Relaxed point defects in Cu2GeZnS2Te2 (C2)

Each is one defect in a periodic cell, named by the atoms that it adds and removes. Nearby atoms may have rearranged, and its site needn't be the most stable one. Unless it was free, the lattice is the bulk crystal's, which may come from another functional.

One S vacancy (Cu12Ge6S11Te12Zn6, charge -2), loosely relaxed in r2SCAN:
47
Lattice="-3.9939 5.6263 8.0967 -3.9939 -5.6263 8.0967 7.9487 0 8.0742" pbc="T T T"
Ge -0.054 -0.205 4.119
S -1.92 1.215 4.069
Te -0.133 -1.836 6.129
Cu -1.94 2.374 6.068
Zn -2.438 -3.947 6.957
Ge 3.902 -0.11 8.042
Cu -0.07 -0.039 7.965
S -2.021 1.209 8.058
S 1.93 1.157 8.1
Te -3.999 4.148 9.944
Zn 2.105 -3.226 10.02
Te -0.047 -1.693 9.978
Te 0.064 4.117 10.019
Te -3.989 -1.557 10.148
Cu 1.893 2.314 10.077
Zn -1.945 2.501 10.077
Te 4.09 -1.555 10.184
Cu -2.052 -3.042 10.654
S 2.11 -4.42 12.081
Ge -0.058 -0.139 12.09
Cu -4.056 0.095 12.122
Cu 3.936 0.097 12.143
S -1.961 1.225 12.093
S 1.859 1.178 12.089
S -2.091 -4.516 12.263
Te -0.078 4.055 14.001
Cu 2.109 -3.268 14.1
Te 4.078 -1.605 14.054
Te -4.04 -1.501 14.143
Cu -2.02 2.373 14.124
Zn 1.934 2.411 14.135
Zn -2.077 -3.155 14.237
Te 0.094 -1.667 14.179
Te 4.016 3.988 14.164
Cu 3.845 -5.457 15.966
S 1.838 -4.41 16.105
Ge 3.973 -0.077 16.08
Cu 0.1 0.007 16.138
Ge -4.103 0.319 16.117
S -1.814 1.212 16.118
S 2.042 1.233 16.182
Te -0.098 -1.677 18.082
Zn 1.971 -3.251 18.175
Cu 2.048 2.369 18.216
Ge 0.034 -0.118 20.143
Cu -3.936 0.042 20.133
S 1.862 1.236 20.235

One Te vacancy (Cu12Ge6S12Te11Zn6, charge -2), loosely relaxed in r2SCAN:
47
Lattice="-3.9939 5.6263 8.0967 -3.9939 -5.6263 8.0967 7.9487 0 8.0742" pbc="T T T"
Ge 0.115 -0.297 3.556
S -1.727 1.192 4.05
Te 0.002 -1.409 6.027
Cu -1.932 2.296 6.046
Zn -1.891 -3.13 6.145
S -2.126 1.188 8.041
Ge 3.986 -0.18 8.067
Cu -0.031 0.046 8.128
S 2.089 1.164 8.123
S -1.9 -4.371 8.185
Zn 1.979 -3.109 10.13
Zn -2.046 2.236 10.087
Cu -1.882 -3.225 10.228
Te -3.937 -1.675 10.193
Te 4.22 -1.65 10.201
Te -0.005 -1.483 10.182
Cu 1.993 2.326 10.152
Te -0.056 3.935 10.186
Cu -0.048 -5.592 12.14
S -2.016 -4.439 12.148
Cu -4.317 -0.007 12.089
S 2.351 1.199 12.122
S -2.639 1.467 12.066
S 1.938 -4.417 12.158
Cu 4.275 0.048 12.167
Ge -0.006 0.312 12.249
Zn 2.088 2.429 14.039
Te -0.076 3.912 14.046
Te 3.921 -1.664 14.053
Te -4.014 -1.616 14.085
Cu -2.184 2.407 14.139
Cu 1.933 -3.314 14.189
Zn -1.915 -3.24 14.16
Te 0.054 -1.595 14.228
Te 4.098 4.03 14.363
Cu 3.987 -5.296 16.009
S 2.081 1.193 16.104
S 1.904 -4.448 16.211
Ge 3.94 -0.189 16.157
Ge -3.984 -0.113 16.19
Cu 0.004 0.082 16.176
S -2.086 1.235 16.167
Te -0.104 -1.538 18.146
Cu 1.619 1.88 18.137
Zn 1.906 -3.226 18.271
Ge -0.179 -0.143 20.32
S 1.712 1.171 20.272

One Cu vacancy (Cu11Ge6S12Te12Zn6, charge -1), relaxed in r2SCAN:
47
Lattice="-3.9939 5.6263 8.0967 -3.9939 -5.6263 8.0967 7.9487 0 8.0742" pbc="T T T"
Ge -0.023 -0.134 4.003
S -1.947 1.206 4.077
Zn -1.956 -3.257 6.088
Te 0.06 -1.615 6.118
Cu -2.108 2.37 6.069
S -1.747 -4.417 8.11
Ge 3.862 -0.103 8.088
Cu -0.086 0.051 8.065
S -2.106 1.19 8.082
S 1.944 1.205 8.095
Te -4.06 4.167 9.903
Te -0.072 -1.596 10.035
Cu -1.964 -3.335 10.117
Zn 1.989 -3.205 10.118
Cu 1.963 2.324 10.117
Zn -2.096 2.482 10.108
Te -3.927 -1.685 10.177
Te 4.038 -1.621 10.181
Te 0.056 4.006 10.184
Cu -0.023 -5.568 12.133
S -2.077 -4.44 12.135
S 2.042 -4.436 12.134
Ge -0.018 -0.095 12.126
Cu -4.003 0.03 12.109
S -1.959 1.208 12.118
S 1.925 1.206 12.142
Cu 3.95 0.032 12.151
Te 3.904 -1.668 14.089
Te -4.073 -1.606 14.089
Cu -2.007 2.321 14.147
Te -0.086 4.01 14.081
Cu 1.933 -3.341 14.163
Zn -2.025 -3.197 14.157
Te 0.053 -1.604 14.219
Zn 2.051 2.477 14.165
Te 4.025 4.159 14.349
S 1.718 -4.445 16.162
Ge -3.912 -0.094 16.186
Ge 3.948 -0.147 16.17
Cu 0.03 0.057 16.182
S -1.983 1.199 16.167
S 2.058 1.202 16.184
Te -0.091 -1.603 18.14
Zn 1.914 -3.263 18.18
Cu 2.056 2.372 18.203
S 1.909 1.195 20.188
Ge -0.025 -0.136 20.257

One Zn vacancy (Cu12Ge6S12Te12Zn5, charge -2), relaxed in r2SCAN:
47
Lattice="-3.9939 5.6263 8.0967 -3.9939 -5.6263 8.0967 7.9487 0 8.0742" pbc="T T T"
Ge -0.081 -0.072 4.099
S -1.872 1.282 4.085
Zn -2.047 -3.211 6.055
Cu -1.99 2.294 6.106
Te 0.054 -1.657 6.154
Ge 4.029 -0.084 8.011
S -1.967 -4.411 8.112
Cu -0.005 0.052 8.088
S -2.031 1.217 8.115
S 2.055 1.19 8.069
Ge -3.944 -0.157 8.175
Te -0.11 -1.62 10.042
Cu -2.131 -3.242 10.122
Zn 1.994 -3.167 10.092
Te -4.163 -1.723 10.149
Te 4.052 -1.565 10.149
Cu 2.103 2.378 10.08
Zn -1.989 2.467 10.132
Te -4.05 4.069 10.062
Te 0.114 4.012 10.166
Cu -3.997 0.009 12.016
Cu -0.029 -5.564 12.128
S -2.085 -4.439 12.134
S 2.015 -4.407 12.094
Ge -0.024 -0.111 12.135
Cu 4.052 0.12 12.129
S -1.964 1.195 12.127
S 1.917 1.193 12.092
Cu 1.939 -3.327 14.095
Te -4.071 -1.575 14.055
Te 3.886 -1.572 14.066
Te -0.078 3.97 14.052
Zn -2.018 -3.186 14.155
Cu -2.013 2.287 14.165
Zn 2.004 2.396 14.163
Te 4.034 4.026 14.226
Te 0.052 -1.589 14.254
S 1.836 -4.375 16.098
Cu 3.85 -5.513 16.151
Ge -4.017 -0.099 16.173
S -2.053 1.176 16.183
S 2.065 1.176 16.193
Cu -0.014 -0.01 16.311
Te 0.169 -1.743 18.18
Cu 1.974 2.333 18.201
Ge -0.073 -0.169 20.146
S 1.861 1.175 20.198

One Zn vacancy (Cu12Ge6S12Te12Zn5, charge -1, atomic moments summing to 0.7 μB), loosely relaxed in r2SCAN:
47
Lattice="-3.9939 5.6263 8.0967 -3.9939 -5.6263 8.0967 7.9487 0 8.0742" pbc="T T T"
Ge -0.079 -0.078 4.096
S -1.871 1.271 4.097
Zn -2.029 -3.199 6.065
Cu -1.981 2.262 6.129
Te 0.064 -1.64 6.159
Ge 4.04 -0.096 8.021
S -1.957 -4.427 8.104
Cu 0.006 0.068 8.095
S -2.054 1.192 8.142
S 2.069 1.192 8.069
Ge -3.996 -0.137 8.151
Te -0.178 -1.605 10.036
Cu -2.157 -3.265 10.124
Zn 1.954 -3.166 10.067
Cu 2.127 2.349 10.076
Zn -1.982 2.468 10.142
Te -4.042 4.069 10.055
Te -4.178 -1.693 10.2
Te 4.025 -1.573 10.161
Te 0.165 4.004 10.175
Cu -0.032 -5.565 12.123
S -2.09 -4.444 12.142
S 2.024 -4.424 12.066
Ge -0.045 -0.106 12.137
Cu -4.006 0.035 12.062
Cu 4.056 0.113 12.136
S -1.985 1.201 12.135
S 1.92 1.182 12.088
Cu 1.95 -3.35 14.073
Te -4.077 -1.582 14.088
Te 3.886 -1.583 14.07
Zn 1.999 2.416 14.144
Te -0.084 3.981 14.053
Zn -2.017 -3.181 14.155
Te 0.062 -1.605 14.228
Cu -2.011 2.302 14.166
Te 4.046 4.018 14.222
Cu 3.85 -5.519 16.137
S 1.841 -4.377 16.09
Ge -4.003 -0.101 16.182
S -2.042 1.17 16.172
S 2.04 1.203 16.182
Cu -0.002 -0.013 16.279
Te 0.225 -1.743 18.139
Cu 1.968 2.355 18.195
Ge -0.05 -0.15 20.156
S 1.869 1.2 20.195

One Ge vacancy (Cu12Ge5S12Te12Zn6, charge -2), loosely relaxed in r2SCAN:
47
Lattice="-3.9939 5.6263 8.0967 -3.9939 -5.6263 8.0967 7.9487 0 8.0742" pbc="T T T"
Ge -0.012 -0.161 4.023
S -1.913 1.192 4.061
Zn -2.163 -3.133 6.067
Te 0.042 -1.655 6.124
Cu -1.842 2.353 6.085
S -1.837 1.216 8.009
S -1.993 -4.414 8.114
Cu 0.093 0.091 8.054
S 2.092 1.222 8.125
Ge 3.987 -0.117 8.172
Te -3.916 -1.484 9.743
Zn -1.885 2.381 9.925
Te -0.09 -1.618 10.012
Te -4.042 3.929 10.034
Cu -2.161 -3.241 10.114
Zn 1.962 -3.198 10.122
Cu 1.987 2.327 10.166
Te 0.096 4.083 10.172
Te 4.029 -1.599 10.343
Cu -3.987 0.093 11.887
S -1.904 1.216 12.042
S -2.088 -4.443 12.097
Ge -0.015 -0.138 12.121
Cu -0.002 -5.546 12.165
S 2.034 -4.406 12.167
S 1.884 1.193 12.182
Cu 3.964 0.007 12.387
Te -3.999 -1.513 13.906
Zn -2.029 -3.236 14.146
Cu -2.014 2.303 14.085
Te -0.095 4.047 14.113
Cu 2.041 -3.274 14.17
Te 0.033 -1.637 14.238
Te 4.064 3.921 14.234
Zn 1.911 2.349 14.333
Te 3.843 -1.519 14.524
Ge -4.078 -0.101 16.12
S -2.152 1.217 16.144
S 1.913 -4.461 16.174
Cu -0.166 0.115 16.177
S 1.819 1.156 16.221
Cu 3.95 5.623 16.167
Te -0.065 -1.632 18.138
Zn 2.131 -3.141 18.226
Cu 1.895 2.26 18.17
Ge -0.047 -0.158 20.248
S 1.869 1.194 20.212

One Ge vacancy (Cu12Ge5S12Te12Zn6, charge -1, atomic moments summing to 0.8 μB), loosely relaxed in r2SCAN:
47
Lattice="-3.9939 5.6263 8.0967 -3.9939 -5.6263 8.0967 7.9487 0 8.0742" pbc="T T T"
Ge 0.002 -0.159 4.022
S -1.906 1.201 4.039
Zn -2.166 -3.144 6.066
Te 0.039 -1.654 6.127
Cu -1.882 2.321 6.067
S -1.786 1.253 8.018
S -1.988 -4.422 8.108
Cu 7.945 -0.001 8.079
Cu 0.102 0.076 8.08
S 2.083 1.222 8.122
Ge 3.981 -0.125 8.169
Te -3.928 -1.47 9.691
Te -0.096 -1.633 10.03
Zn -1.91 2.385 9.966
Te -4.051 3.932 10.042
Cu -2.194 -3.23 10.108
Zn 1.972 -3.2 10.132
Cu 1.998 2.326 10.157
Te 0.098 4.068 10.166
Te 4.04 -1.597 10.338
Cu -3.979 0.076 11.91
S -2.082 -4.437 12.091
Ge -0.01 -0.138 12.126
S -1.917 1.2 12.063
Cu 0.005 -5.554 12.159
S 2.043 -4.412 12.174
S 1.888 1.199 12.179
Cu 3.964 0.03 12.368
Te -4.028 -1.566 13.925
Zn -2.013 -3.238 14.142
Cu -2.015 2.311 14.089
Te -0.098 4.047 14.116
Cu 2.042 -3.253 14.165
Te 0.039 -1.618 14.244
Te 4.045 3.933 14.24
Zn 1.902 2.351 14.332
Te 3.853 -1.503 14.539
Ge -4.064 -0.089 16.128
S -2.141 1.219 16.145
S 1.909 -4.465 16.161
Cu -0.147 0.127 16.184
S 1.839 1.154 16.22
Te -0.07 -1.62 18.131
Zn 2.104 -3.157 18.179
Cu 1.898 2.26 18.165
S 1.866 1.186 20.204
Ge -0.048 -0.16 20.252

One Ge vacancy (Cu12Ge5S12Te12Zn6, charge -3, atomic moments summing to 0.7 μB), loosely relaxed in r2SCAN:
47
Lattice="-3.9939 5.6263 8.0967 -3.9939 -5.6263 8.0967 7.9487 0 8.0742" pbc="T T T"
Ge -0.013 -0.158 4.022
S -1.917 1.187 4.068
Zn -2.17 -3.139 6.035
Te 0.05 -1.656 6.124
Cu -1.869 2.34 6.091
S -1.85 1.212 8.031
S -1.988 -4.409 8.102
Ge 4.003 -0.121 8.147
Cu 7.947 0.001 8.073
Cu 0.092 0.102 8.064
S 2.101 1.219 8.116
Te -3.93 -1.497 9.828
Zn -1.887 2.386 9.933
Te -0.096 -1.615 10.023
Te -4.054 3.931 10.041
Cu -2.152 -3.252 10.118
Zn 1.974 -3.183 10.126
Cu 1.98 2.319 10.168
Te 0.094 4.084 10.172
Te 4.026 -1.568 10.317
Cu -3.981 0.057 11.893
S -2.085 -4.444 12.111
Ge -0.025 -0.131 12.131
S -1.907 1.224 12.062
Cu -0.007 -5.543 12.152
S 2.034 -4.412 12.152
S 1.88 1.191 12.182
Cu 3.957 0.021 12.353
Te -4.019 -1.521 13.925
Zn -2.022 -3.22 14.148
Cu -2.001 2.314 14.102
Te -0.08 4.054 14.103
Cu 2.05 -3.273 14.162
Te 0.048 -1.636 14.235
Te 4.049 3.923 14.23
Zn 1.904 2.336 14.346
Te 3.862 -1.525 14.413
Ge -4.071 -0.106 16.123
S 1.919 -4.45 16.171
Cu -0.161 0.117 16.186
S 1.838 1.139 16.227
S -2.147 1.222 16.157
Te -0.075 -1.639 18.143
Zn 2.132 -3.146 18.241
Cu 1.869 2.274 18.163
Ge -0.044 -0.151 20.249
S 1.876 1.179 20.201

One interstitial S atom (Cu12Ge6S13Te12Zn6, charge -2), relaxed in r2SCAN:
49
Lattice="-3.9939 5.6263 8.0967 -3.9939 -5.6263 8.0967 7.9487 0 8.0742" pbc="T T T"
Ge 0.04 -0.166 4.025
S -1.753 1.274 4.021
Cu 3.947 -0.057 4.135
Cu -2.039 2.321 6.045
Zn -1.998 -3.223 6.246
Te 0.081 -1.648 6.153
S 2.056 1.145 7.935
Ge -3.789 -0.084 7.961
S -1.841 1.157 8.027
Ge 4.007 -0.109 8.068
Cu 0.1 -0.026 8.149
S -2.154 -4.464 8.205
Cu 1.683 2.082 9.955
Te -4.134 3.93 10.001
Te -0.012 -1.712 10.072
Te -3.983 -1.548 10.124
Zn -2.04 2.365 10.063
Cu -2.066 -3.251 10.157
Zn 2.151 -3.255 10.241
Te -0.023 3.992 10.171
Te 3.895 -1.105 10.38
S -2.021 -4.486 12.099
S -1.993 1.151 12.1
S 1.713 1.188 12.074
Ge -0.104 -0.187 12.174
Cu -4.011 0.05 12.153
S 1.902 -4.462 12.28
Cu 4.025 0.446 12.372
S -5.929 1.248 12.375
Te -4.076 -1.67 14.04
Te 3.971 -1.597 13.982
Zn 2.125 2.431 14.007
Te 4.064 4.095 14.02
Zn -1.978 -3.206 14.084
Cu -2.076 2.213 14.126
Cu 1.959 -3.213 14.169
Te -0.067 3.862 14.173
Te 0.018 -1.561 14.353
S 2.532 1.339 15.957
S 1.943 -4.451 16.071
Ge -4.263 -0.178 16.137
S -2.447 1.115 16.102
Cu 3.86 5.557 16.09
Cu -0.616 -0.267 16.417
S 0.173 1.244 17.885
Zn 1.986 -3.247 18.092
Te -0.259 -2.045 18.248
Cu 1.723 2.711 18.73
Ge -0.018 0.053 19.906

One interstitial S atom (Cu12Ge6S13Te12Zn6, charge -1, atomic moments summing to 0.8 μB), loosely relaxed in r2SCAN:
49
Lattice="-3.9939 5.6263 8.0967 -3.9939 -5.6263 8.0967 7.9487 0 8.0742" pbc="T T T"
Ge 0.006 -0.136 4.045
S -1.819 1.273 4.035
Cu 3.92 -0.054 4.137
Cu -2.027 2.323 6.063
Zn -1.975 -3.211 6.182
Te 0.094 -1.622 6.15
Ge -3.789 -0.088 7.984
Ge 4.007 -0.085 8.029
S -1.857 1.171 8.039
S 2.056 1.162 7.958
Cu 0.091 -0.009 8.149
S -2.113 -4.452 8.158
Cu 1.726 2.095 9.993
Te -4.117 3.967 10.03
Cu -2.069 -3.281 10.141
Te -0.057 -1.692 10.075
Te -3.942 -1.558 10.117
Zn -2.025 2.38 10.07
Te -0.009 4 10.169
Zn 2.054 -3.267 10.268
Te 3.951 -1.199 10.299
S -2.053 -4.479 12.107
Cu -3.967 0.045 12.141
S -1.955 1.163 12.097
S 1.788 1.182 12.089
Ge -0.069 -0.171 12.168
S 1.878 -4.461 12.315
Cu 4.009 0.345 12.29
S -5.911 1.219 12.321
Te -4.086 -1.663 14.028
Te 3.955 -1.598 14.002
Zn -1.986 -3.196 14.095
Cu -2.08 2.235 14.107
Zn 2.113 2.43 14.061
Te 4.074 4.092 14.077
Cu 1.959 -3.207 14.194
Te -0.077 3.869 14.163
Te 0.03 -1.553 14.343
S 2.471 1.295 16.013
S 1.944 -4.44 16.099
Ge -4.243 -0.182 16.127
S -2.447 1.151 16.087
Cu 3.882 5.591 16.115
Cu -0.617 -0.244 16.408
S 0.079 1.231 17.932
Zn 2.002 -3.23 18.109
Te -0.246 -2.011 18.237
Cu 1.761 2.59 18.555
Ge -0.047 0.029 19.978

One interstitial Te atom (Cu12Ge6S12Te13Zn6, charge -2), loosely relaxed in r2SCAN:
49
Lattice="-3.9939 5.6263 8.0967 -3.9939 -5.6263 8.0967 7.9487 0 8.0742" pbc="T T T"
Te 1.756 0.51 3.27
Ge -0.554 -0.29 4.099
Zn -2.125 -3.318 6.01
Cu -2.014 2.279 6.112
Te -0.029 -1.803 6.2
S -2.541 -4.621 7.804
Cu 7.491 -0.155 7.981
Ge -3.857 -0.175 8.074
Ge 3.851 -0.204 8.055
Cu -0.056 -0.116 8.138
S -1.965 1.145 8.105
S 1.937 1.072 8.243
Cu -2.174 -3.314 9.572
Zn 2.07 -3.285 10.015
Te -0.105 -1.838 10.011
Te -4.189 3.875 10.016
Te 0.099 4.069 10.003
Cu 1.947 2.328 10.117
Zn -1.944 2.483 10.121
Te -3.976 -1.669 10.172
Te 4.033 -1.615 10.192
S 1.723 1.11 12.033
S 2.378 -4.391 12.131
Ge -0.157 -0.263 12.134
Cu 3.707 0.054 12.099
S -5.927 1.082 12.075
S -1.984 1.171 12.12
S 5.641 1.222 12.147
Cu -3.917 -0.06 12.175
S -0.79 -3.844 12.843
Te 3.866 -1.602 14.016
Zn 1.862 2.291 14.035
Te -0.085 3.996 13.991
Te -4.049 -1.739 14.103
Cu 1.893 -3.306 14.169
Cu -1.985 2.258 14.17
Te 3.933 3.855 14.178
Te 0.19 -1.377 14.452
Zn -1.907 -2.985 14.651
Ge -4.125 0.247 16.005
S 1.699 -4.469 16.145
S 2.327 1.282 16.129
S -1.63 1.221 16.176
Cu 0.377 0.317 16.384
Te -0.086 -1.596 18.082
Zn 1.885 -3.269 18.195
Cu 1.847 2.17 18.173
Ge 0.131 -0.203 20.233
Cu -3.461 -0.073 20.186

One interstitial Te atom (Cu12Ge6S12Te13Zn6, charge -1, atomic moments summing to 0.7 μB), loosely relaxed in r2SCAN:
49
Lattice="-3.9939 5.6263 8.0967 -3.9939 -5.6263 8.0967 7.9487 0 8.0742" pbc="T T T"
Te 1.749 0.551 3.223
Ge -0.551 -0.251 4.043
Zn -2.05 -3.258 5.94
Cu -2.032 2.26 6.093
Te -0.019 -1.679 6.161
S -2.267 -4.584 7.778
Cu 7.684 -0.068 7.998
Ge 3.92 -0.209 8.078
Ge -3.945 -0.15 8.071
Cu -0.064 -0.048 8.143
S -2.031 1.154 8.105
S 2.003 1.066 8.274
Cu -2.156 -3.268 9.554
Te -0.125 -1.752 10.024
Te -4.191 3.891 9.988
Zn 1.983 -3.276 10.062
Te -3.978 -1.67 10.147
Zn -1.995 2.447 10.132
Te 0.11 3.971 10.1
Te 3.999 -1.667 10.192
Cu 2.001 2.28 10.171
S 2.363 -4.401 12.139
Cu 3.711 0.011 12.105
S -5.902 1.09 12.054
S 1.751 1.11 12.087
S -1.998 1.17 12.135
S 5.625 1.217 12.13
Ge -0.149 -0.232 12.158
Cu -3.914 -0.073 12.156
S -0.789 -3.849 12.808
Te -4.015 -1.822 14.03
Te 3.87 -1.631 14.038
Te -0.088 3.974 14.032
Cu -2.037 2.312 14.128
Zn 1.906 2.334 14.069
Cu 1.902 -3.312 14.178
Te 3.974 3.904 14.187
Te 0.171 -1.392 14.448
Zn -1.869 -3.054 14.651
Ge -4.057 -0.06 16.041
S -1.899 1.247 16.143
S 2.175 1.252 16.136
S 1.788 -4.474 16.155
Cu 0.147 0.304 16.352
Te -0.099 -1.588 18.09
Zn 1.885 -3.252 18.183
Cu 1.852 2.198 18.16
Ge 0.144 -0.185 20.223
Cu -3.482 -0.085 20.24

One interstitial Cu atom (Cu13Ge6S12Te12Zn6, charge +1), relaxed in r2SCAN:
49
Lattice="-3.9939 5.6263 8.0967 -3.9939 -5.6263 8.0967 7.9487 0 8.0742" pbc="T T T"
Ge -0.021 -0.018 4.016
S -1.977 1.232 4.026
Cu -2.032 2.315 6.043
Zn -2.065 -3.225 6.108
Te 0.012 -1.565 6.141
S -2.079 1.171 8.039
S -1.926 -4.439 8.11
Ge 3.958 -0.168 8.07
S 2.06 1.183 8.083
Cu -0.006 0.138 8.173
Zn 2.01 -3.243 10.046
Te -0.054 -1.647 10
Zn -1.953 2.402 10.041
Te -4.016 4.106 9.969
Cu -1.991 -3.314 10.113
Cu 1.965 2.28 10.095
Te 4.073 -1.665 10.166
Te -3.918 -1.649 10.172
Te 0.079 4.007 10.183
Cu -0.023 -5.565 12.128
S -2.05 -4.407 12.124
S 2.029 -4.435 12.103
Ge 0.059 -0.191 12.115
Cu -3.994 0.003 12.131
Cu 3.964 0.047 12.087
S -1.922 1.14 12.06
S 1.93 1.17 12.108
Cu -3.911 2.528 12.064
Te 3.866 -1.613 14.044
Cu -2.108 2.307 14.042
Te -0.126 3.99 14.049
Cu 1.964 -3.354 14.132
Te -4.068 -1.65 14.076
Zn -1.987 -3.198 14.167
Te 0.076 -1.621 14.235
Zn 1.926 2.389 14.161
Te 4.001 3.986 14.205
Cu 3.937 -5.46 16.009
S 1.871 -4.449 16.142
S -2.096 1.184 16.09
Ge -4.002 -0.147 16.157
Ge 3.938 -0.146 16.161
Cu -0.016 0.087 16.157
S 2.052 1.208 16.217
Te -0.112 -1.612 18.077
Zn 1.94 -3.193 18.163
Cu 2.082 2.319 18.276
Ge -0.089 -0.168 20.188
S 1.9 1.154 20.251

One interstitial Zn atom (Cu12Ge6S12Te12Zn7, charge +2), loosely relaxed in r2SCAN:
49
Lattice="-3.9939 5.6263 8.0967 -3.9939 -5.6263 8.0967 7.9487 0 8.0742" pbc="T T T"
Ge 0.392 -0.027 4.023
S -1.619 1.153 4.022
Cu -1.931 2.257 6.037
Zn -1.98 -3.282 6.062
Te 0.088 -1.585 6.088
Ge 3.971 -0.028 7.968
Cu 0.009 0.103 8.019
S -1.912 -4.429 8.077
S -2.045 1.207 8.073
S 2.052 1.248 8.054
Ge -3.986 -0.029 8.152
Te -0.069 -1.552 9.981
Te 3.898 -1.63 10.023
Te -3.964 4.1 10.031
Cu -1.954 -3.262 10.051
Zn 1.818 -3.343 10.106
Cu 1.963 2.314 10.08
Zn -1.968 2.39 10.116
Te -3.9 -1.627 10.167
Te 0.069 4.014 10.161
Zn 5.634 -1.11 12.026
Cu 3.195 -0.317 12.043
S 2.1 -4.446 12.133
S -1.802 -4.296 12.102
Ge -0.146 -0.116 12.12
Cu -4.033 0.053 12.095
S -2.031 1.207 12.145
S 1.696 1.278 12.137
Te -4.056 -1.621 14.029
Te -0.11 4.016 14.048
Cu 1.907 -3.341 14.116
Te 3.882 -1.601 14.117
Zn -1.937 -3.094 14.179
Cu -2.042 2.304 14.17
Zn 1.951 2.458 14.233
Te 4.078 3.938 14.194
Te 0.109 -1.53 14.265
S 1.946 -4.446 16.118
Ge -3.997 -0.154 16.142
Cu 0.034 0.119 16.242
S -2.079 1.16 16.158
S 2.047 1.304 16.306
Zn 1.99 -3.211 18.14
Te -0.08 -1.656 18.103
Cu 1.993 2.517 18.367
Ge -0.018 -0.179 20.207
Cu -3.9 0.043 20.204
S 1.898 1.168 20.213
Cu 0.002 0.053 24.174

One interstitial Zn atom (Cu12Ge6S12Te12Zn7, charge +1, atomic moments summing to 0.7 μB), loosely relaxed in r2SCAN:
49
Lattice="-3.9939 5.6263 8.0967 -3.9939 -5.6263 8.0967 7.9487 0 8.0742" pbc="T T T"
Ge 0.386 -0.051 4.021
S -1.625 1.12 4.026
Zn -1.991 -3.3 6.039
Cu -1.889 2.251 6.043
Te 0.091 -1.599 6.09
Ge 3.999 -0.02 7.966
Cu 0.113 0.078 8.042
S -1.928 -4.437 8.067
Ge -3.996 0.108 8.124
S -1.852 1.223 8.081
S 2.084 1.256 8.062
Te -0.066 -1.576 9.995
Te 3.857 -1.569 10.048
Te -3.954 4.062 10.034
Zn 1.837 -3.354 10.093
Cu -1.963 -3.279 10.056
Te -3.895 -1.634 10.121
Cu 1.958 2.314 10.101
Zn -1.918 2.391 10.079
Te 0.086 4.048 10.154
S 2.127 -4.45 12.118
S -1.81 -4.31 12.106
Zn 5.597 -1.142 12.056
Cu 3.151 -0.29 12.08
Ge -0.15 -0.119 12.13
Cu -4.012 0.032 12.052
S -2.026 1.208 12.121
S 1.66 1.304 12.172
Te -4.044 -1.598 14.007
Te -0.136 4.059 14.031
Cu 1.932 -3.34 14.106
Te 3.901 -1.644 14.094
Cu -2.045 2.3 14.146
Zn -1.943 -3.097 14.179
Te 4.079 3.888 14.185
Te 0.107 -1.542 14.269
Zn 1.883 2.472 14.307
S 1.982 -4.453 16.105
Ge -4.022 -0.159 16.122
Cu -7.938 0.007 16.093
S -2.116 1.16 16.139
Cu -0.057 0.101 16.258
S 1.812 1.399 16.37
Zn 2.04 -3.226 18.145
Te -0.066 -1.693 18.115
Cu 1.929 2.581 18.397
Ge 0 -0.201 20.203
Cu -3.872 0.071 20.198
S 1.915 1.141 20.196

One interstitial Ge atom (Cu12Ge7S12Te12Zn6, charge +2), loosely relaxed in r2SCAN:
49
Lattice="-3.9939 5.6263 8.0967 -3.9939 -5.6263 8.0967 7.9487 0 8.0742" pbc="T T T"
Ge 0.303 -0.042 4.045
S -1.829 1.124 4.04
Cu -1.999 2.253 6.028
Zn -1.973 -3.281 6.191
Te 0.129 -1.587 6.167
Ge 3.998 -0.057 7.971
Cu 0.037 0.116 8.078
S -2.046 1.178 8.073
S 2.091 1.239 8.073
S -1.885 -4.469 8.153
Ge -3.975 -0.09 8.171
Te 3.909 -1.653 10.014
Te -0.06 -1.562 10.003
Te -3.953 4.074 10.002
Cu -1.951 -3.276 10.102
Zn 1.824 -3.344 10.107
Cu 1.972 2.31 10.085
Zn -1.967 2.355 10.118
Te -3.905 -1.65 10.219
Te 0.063 3.98 10.19
Ge 5.807 -1.559 12.038
S 2.093 -4.444 12.141
S -1.849 -4.341 12.127
Ge -0.029 -0.13 12.135
Cu 3.714 -0.099 12.103
S 1.865 1.21 12.11
Cu -3.952 0.033 12.152
S -1.932 1.188 12.156
Te -0.094 3.989 14.049
Cu 1.847 -3.384 14.136
Te -4.067 -1.661 14.062
Zn 1.978 2.432 14.146
Zn -1.953 -3.136 14.176
Te 3.821 -1.671 14.188
Cu -2.029 2.272 14.178
Te 4.065 3.984 14.214
Te 0.084 -1.561 14.263
Cu 3.983 -5.549 16.102
S 1.94 -4.444 16.156
Ge -3.981 -0.195 16.168
Cu 0.034 0.093 16.212
S -2.076 1.138 16.168
S 2.062 1.231 16.188
Te -0.085 -1.623 18.105
Zn 1.957 -3.213 18.196
Cu 1.968 2.336 18.189
Ge -0.007 -0.162 20.209
Cu -3.906 0.033 20.218
S 1.951 1.155 20.229
